Relaxed point defects in Zr2MnFe3 (P63/mmc)

Each is one defect in a periodic cell, named by the atoms that it adds and removes. Nearby atoms may have rearranged, and its site needn't be the most stable one. Unless it was free, the lattice is the bulk crystal's, which may come from another functional.

One Zr vacancy (Fe24Mn8Zr15, net moment 61.7 μB), relaxed in r2SCAN:
47
Lattice="-5.0084 0 8.4278 -5.0084 0 -8.4278 5.0084 -8.6749 0" pbc="T T T"
Fe -1.277 -8.008 -6.306
Fe -2.559 -5.787 -6.321
Fe -3.772 -3.609 -6.33
Fe -5.008 -1.465 -6.317
Zr 0 -5.791 -5.068
Zr -2.506 -1.444 -4.753
Mn 0 -8.67 -4.207
Mn -2.491 -4.342 -4.242
Zr -2.488 -7.219 -3.67
Zr -5.008 -2.901 -3.66
Fe -3.757 -5.069 -2.181
Fe 0 -7.222 -2.106
Fe -1.243 -5.071 -2.134
Fe 1.243 -5.071 -2.134
Fe -2.504 -2.89 -2.124
Fe -6.269 -0.729 -2.098
Fe -3.748 -0.729 -2.098
Fe -1.257 -0.728 -2.12
Zr 0 -2.896 -0.559
Zr -2.703 -7.118 -0.472
Zr 2.703 -7.118 -0.472
Zr -5.008 -3.124 -0.471
Mn -2.453 -4.313 -0.014
Mn 2.453 -4.313 -0.014
Mn 0 -0.061 -0.002
Mn -5.008 -0.004 -0.013
Zr 0 -5.815 0.498
Zr -7.492 -1.436 0.512
Zr -2.525 -1.436 0.512
Fe -3.731 -8.008 2.122
Fe -1.26 -7.953 2.104
Fe 1.26 -7.953 2.104
Fe -2.45 -5.787 2.107
Fe -6.289 -3.572 2.105
Fe -3.727 -3.572 2.105
Fe -1.237 -3.609 2.098
Fe -5.008 -1.458 2.102
Zr 0 -5.792 3.645
Zr -2.503 -1.444 3.675
Mn -2.518 -4.342 4.186
Mn -5.008 -0.013 4.2
Zr -5.008 -2.919 4.724
Zr -2.521 -7.219 4.758
Fe -1.251 -5.069 6.247
Fe 0 -7.232 6.25
Fe -2.504 -2.89 6.304
Fe -3.751 -0.728 6.308

One Mn vacancy (Fe24Mn7Zr16, net moment 56.2 μB), relaxed in r2SCAN:
47
Lattice="-5.0084 0 8.4278 -5.0084 0 -8.4278 5.0084 -8.6749 0" pbc="T T T"
Fe -1.254 -7.952 -6.394
Fe -5.008 -1.448 -6.39
Fe -2.496 -5.797 -6.318
Fe -3.76 -3.601 -6.318
Zr 0 -5.785 -4.763
Zr -2.503 -1.444 -4.761
Mn -5.008 0.001 -4.275
Mn -2.505 -4.337 -4.214
Zr -2.503 -7.231 -3.667
Zr -5.008 -2.888 -3.682
Fe 0 -7.227 -2.118
Fe -3.76 -5.073 -2.109
Fe -1.245 -5.066 -2.103
Fe 1.245 -5.066 -2.103
Fe -2.496 -2.878 -2.11
Fe -6.269 -0.717 -2.125
Fe -3.748 -0.717 -2.125
Fe -1.254 -0.722 -2.034
Zr -2.479 -7.216 -0.529
Zr 2.479 -7.216 -0.529
Zr -5.008 -2.89 -0.548
Zr 0 -2.918 -0.527
Mn -2.504 -4.337 0
Mn 2.504 -4.337 0
Mn -5.008 0 0
Zr -5.008 -5.757 0.527
Zr 0 -5.785 0.548
Zr -7.487 -1.459 0.529
Zr -2.53 -1.459 0.529
Fe -3.754 -7.952 2.034
Fe -1.261 -7.958 2.125
Fe 1.261 -7.958 2.125
Fe -2.512 -5.797 2.11
Fe -6.253 -3.609 2.103
Fe -3.764 -3.609 2.103
Fe -1.248 -3.601 2.109
Fe -5.008 -1.448 2.118
Zr 0 -5.787 3.682
Zr -2.506 -1.444 3.667
Mn -2.503 -4.337 4.214
Mn -5.008 -0.001 4.275
Zr -2.506 -7.231 4.761
Zr -5.008 -2.89 4.763
Fe -1.248 -5.073 6.318
Fe -2.512 -2.878 6.318
Fe 0 -7.227 6.39
Fe -3.754 -0.722 6.394

One Fe vacancy (Fe23Mn8Zr16, net moment 58.1 μB), relaxed in r2SCAN:
47
Lattice="-5.0084 0 8.4278 -5.0084 0 -8.4278 5.0084 -8.6749 0" pbc="T T T"
Fe -1.249 -7.942 -6.321
Fe -2.504 -5.785 -6.321
Fe -3.757 -3.603 -6.321
Fe -5.001 -1.442 -6.321
Zr -0.035 -5.792 -4.733
Zr -2.504 -1.436 -4.747
Mn 0.012 -8.674 -4.217
Mn -2.504 -4.337 -4.211
Zr -2.504 -7.24 -3.698
Zr -5.004 -2.898 -3.672
Fe 0 -7.233 -2.107
Fe -3.761 -5.069 -2.097
Fe -1.248 -5.069 -2.097
Fe 1.248 -5.069 -2.117
Fe -2.504 -2.897 -2.095
Fe -6.263 -0.735 -2.116
Fe -3.754 -0.735 -2.098
Fe -1.254 -0.735 -2.098
Zr -2.504 -7.253 -0.609
Zr 2.504 -7.24 -0.516
Zr -5.013 -2.898 -0.542
Zr 0.005 -2.898 -0.542
Mn -4.996 -8.674 0.003
Mn -0.012 -8.674 0.003
Mn -2.504 -4.389 0.047
Zr -5.043 -5.792 0.52
Zr 0.035 -5.792 0.52
Zr -2.504 -1.453 0.534
Zr -7.513 -1.436 0.533
Fe -3.747 -7.904 2.107
Fe -1.262 -7.904 2.107
Fe 1.249 -7.942 2.107
Fe -6.259 -3.603 2.107
Fe -3.796 -3.555 2.107
Fe -1.212 -3.555 2.107
Fe -5.016 -1.442 2.107
Zr 0.035 -5.792 3.694
Zr -2.504 -1.453 3.68
Mn -0.012 -8.674 4.211
Mn -2.504 -4.389 4.167
Zr -2.504 -7.253 4.823
Zr -5.013 -2.898 4.756
Fe 0 -7.233 6.321
Fe -1.248 -5.069 6.311
Fe -2.504 -2.897 6.309
Fe -3.754 -0.735 6.312
Mn -2.504 -4.337 8.425
